Relaxed point defects in Ba4Dy2NiCu6O15 (Cmmm)

Each is one defect in a periodic cell, named by the atoms that it adds and removes. Nearby atoms may have rearranged, and its site needn't be the most stable one. Unless it was free, the lattice is the bulk crystal's, which may come from another functional.

One O vacancy (Ba32Cu48Dy16Ni8O119), relaxed in r2SCAN:
223
Lattice="-7.7291 0 -7.6893 -7.7291 0 7.6893 -13.526 25.1225 0" pbc="T T T"
Ba -9.664 2.149 -5.757
O -11.592 4.381 -5.77
Dy -9.66 5.818 -5.769
O -11.592 7.225 -5.768
Ba -13.526 9.473 -5.766
Ba -15.457 15.653 -5.767
O -17.39 17.892 -5.767
Dy -19.323 19.269 -5.768
O -17.391 20.741 -5.762
Ba -19.322 22.86 -5.701
O -5.797 0 -4.224
Ni -7.701 0 -3.878
O -11.614 1.775 -3.9
Cu -11.592 4.237 -3.85
Ni -11.622 0 -3.811
O -9.661 0 -3.845
O -7.709 1.775 -3.789
Cu -7.731 4.237 -3.839
O -13.526 4.413 -3.846
O -9.662 4.381 -3.845
O -13.526 7.246 -3.849
O -9.661 7.22 -3.845
Cu -15.46 7.455 -3.846
Cu -11.592 7.455 -3.847
O -15.461 9.737 -3.845
O -11.591 9.738 -3.846
Cu -15.459 11.558 -3.846
Cu -11.593 11.559 -3.847
O -17.391 11.697 -3.844
O -13.526 11.696 -3.847
O -15.458 13.426 -3.845
O -11.594 13.427 -3.847
Cu -17.39 13.565 -3.844
Cu -13.527 13.564 -3.847
O -17.388 15.385 -3.844
O -13.528 15.385 -3.846
Cu -17.389 17.667 -3.843
Cu -13.528 17.668 -3.847
O -19.323 17.877 -3.84
O -15.458 17.902 -3.845
O -19.323 20.71 -3.843
O -15.458 20.741 -3.845
Cu -21.257 20.886 -3.839
Cu -17.388 20.886 -3.839
O -21.235 23.348 -3.789
O -17.41 23.348 -3.789
Ba -13.526 2.262 -1.989
Ba -9.659 2.149 -1.932
Ba -5.797 2.184 -1.89
O -15.458 4.381 -1.928
O -11.594 4.381 -1.927
O -7.731 4.382 -1.919
Dy -9.663 5.818 -1.921
Dy -5.797 5.831 -1.919
Dy -13.526 5.854 -1.921
O -15.459 7.23 -1.922
O -11.593 7.23 -1.924
O -7.731 7.226 -1.922
Ba -17.391 9.47 -1.923
Ba -13.526 9.483 -1.923
Ba -9.661 9.47 -1.924
Ba -19.323 15.65 -1.923
Ba -11.594 15.639 -1.923
Ba -15.459 15.653 -1.924
O -21.257 17.897 -1.921
O -17.388 17.897 -1.922
O -13.527 17.893 -1.924
Dy -23.188 19.305 -1.92
Dy -19.322 19.291 -1.919
Dy -15.457 19.304 -1.921
O -21.257 20.741 -1.919
O -17.389 20.741 -1.919
O -13.526 20.742 -1.927
Ba -19.323 22.939 -1.89
Ba -23.185 22.974 -1.933
Ba -15.461 22.974 -1.932
Ni -11.456 -0.001 0
O -9.556 0.001 0
Ni -7.7 0 0
O -5.797 0 0
Ni -3.894 0 0
O -2.038 -0.001 0
Ni -0.137 0.001 0
O -15.294 1.731 0
O -11.76 1.729 0
O -7.717 1.785 0
O -3.877 1.784 0
Cu -15.453 4.238 0
Cu -11.6 4.238 0
Cu -7.735 4.221 0
Cu -3.859 4.221 0
O -17.382 4.375 0
O -13.526 4.447 0
O -9.67 4.376 0
O -5.797 4.391 0
O -17.39 7.22 0
O -9.662 7.221 0
O -5.798 7.233 0
O -13.525 7.265 0
Cu -19.321 7.451 0
Cu -15.46 7.462 0
Cu -11.591 7.463 0
Cu -7.731 7.453 0
O -19.323 9.736 0
O -15.461 9.74 0
O -11.591 9.736 0
O -7.73 9.736 0
Cu -19.323 11.556 0
Cu -15.461 11.56 0
Cu -11.592 11.556 0
Cu -7.728 11.556 0
O -21.257 11.698 0
O -17.389 11.699 0
O -13.53 11.697 0
O -9.657 11.696 0
O -19.32 13.425 0
O -15.462 13.427 0
O -11.59 13.425 0
O -7.731 13.424 0
Cu -21.255 13.566 0
Cu -17.391 13.567 0
Cu -13.527 13.566 0
Cu -9.659 13.563 0
O -21.255 15.386 0
O -17.39 15.387 0
O -13.529 15.386 0
O -9.659 15.383 0
Cu -21.257 17.672 0
Cu -17.389 17.669 0
Cu -13.528 17.66 0
Cu -9.659 17.661 0
O -23.188 17.903 0
O -19.322 17.89 0
O -15.458 17.902 0
O -11.594 17.858 0
O -23.196 20.747 0
O -19.323 20.731 0
O -15.449 20.747 0
O -11.594 20.675 0
Cu -25.125 20.885 0
Cu -21.26 20.901 0
Cu -17.385 20.902 0
Cu -13.52 20.884 0
O -21.243 23.339 0
O -17.403 23.338 0
O -25.284 23.391 0
O -13.359 23.393 0
Ba -9.659 2.149 1.932
Ba -5.797 2.184 1.89
O -15.458 4.381 1.928
O -11.594 4.381 1.927
O -7.731 4.382 1.919
Dy -9.663 5.818 1.921
Dy -5.797 5.831 1.919
Dy -13.526 5.854 1.921
O -15.459 7.23 1.922
O -11.593 7.23 1.924
O -7.731 7.226 1.922
Ba -17.391 9.47 1.923
Ba -13.526 9.483 1.923
Ba -9.661 9.47 1.924
Ba -19.323 15.65 1.923
Ba -11.594 15.639 1.923
Ba -15.459 15.653 1.924
O -21.257 17.897 1.921
O -17.388 17.897 1.922
O -13.527 17.893 1.924
Dy -23.188 19.305 1.92
Dy -19.322 19.291 1.919
Dy -15.457 19.304 1.921
O -21.257 20.741 1.919
O -17.389 20.741 1.919
O -13.526 20.742 1.927
Ba -19.323 22.939 1.89
Ba -23.185 22.974 1.933
Ba -15.461 22.974 1.932
Ba -13.526 2.262 1.989
Ni -11.622 0 3.811
O -9.661 0 3.845
O -7.709 1.775 3.789
Cu -7.731 4.237 3.839
O -13.526 4.413 3.846
O -9.662 4.381 3.845
O -13.526 7.246 3.849
O -9.661 7.22 3.845
Cu -15.46 7.455 3.846
Cu -11.592 7.455 3.847
O -15.461 9.737 3.845
O -11.591 9.738 3.846
Cu -15.459 11.558 3.846
Cu -11.593 11.559 3.847
O -17.391 11.697 3.844
O -13.526 11.696 3.847
O -15.458 13.426 3.845
O -11.594 13.427 3.847
Cu -17.39 13.565 3.844
Cu -13.527 13.564 3.847
O -17.388 15.385 3.844
O -13.528 15.385 3.846
Cu -17.389 17.667 3.843
Cu -13.528 17.668 3.847
O -19.323 17.877 3.84
O -15.458 17.902 3.845
O -19.323 20.71 3.843
O -15.458 20.741 3.845
Cu -21.257 20.886 3.839
Cu -17.388 20.886 3.839
O -21.235 23.348 3.789
O -17.41 23.348 3.789
Ni -7.701 0 3.878
O -11.614 1.775 3.9
Cu -11.592 4.237 3.85
O -5.797 0 4.224
Ba -19.322 22.86 5.701
Ba -9.664 2.149 5.757
O -11.592 4.381 5.77
Dy -9.66 5.818 5.769
O -11.592 7.225 5.768
Ba -13.526 9.473 5.766
Ba -15.457 15.653 5.767
O -17.39 17.892 5.767
Dy -19.323 19.269 5.768
O -17.391 20.741 5.762
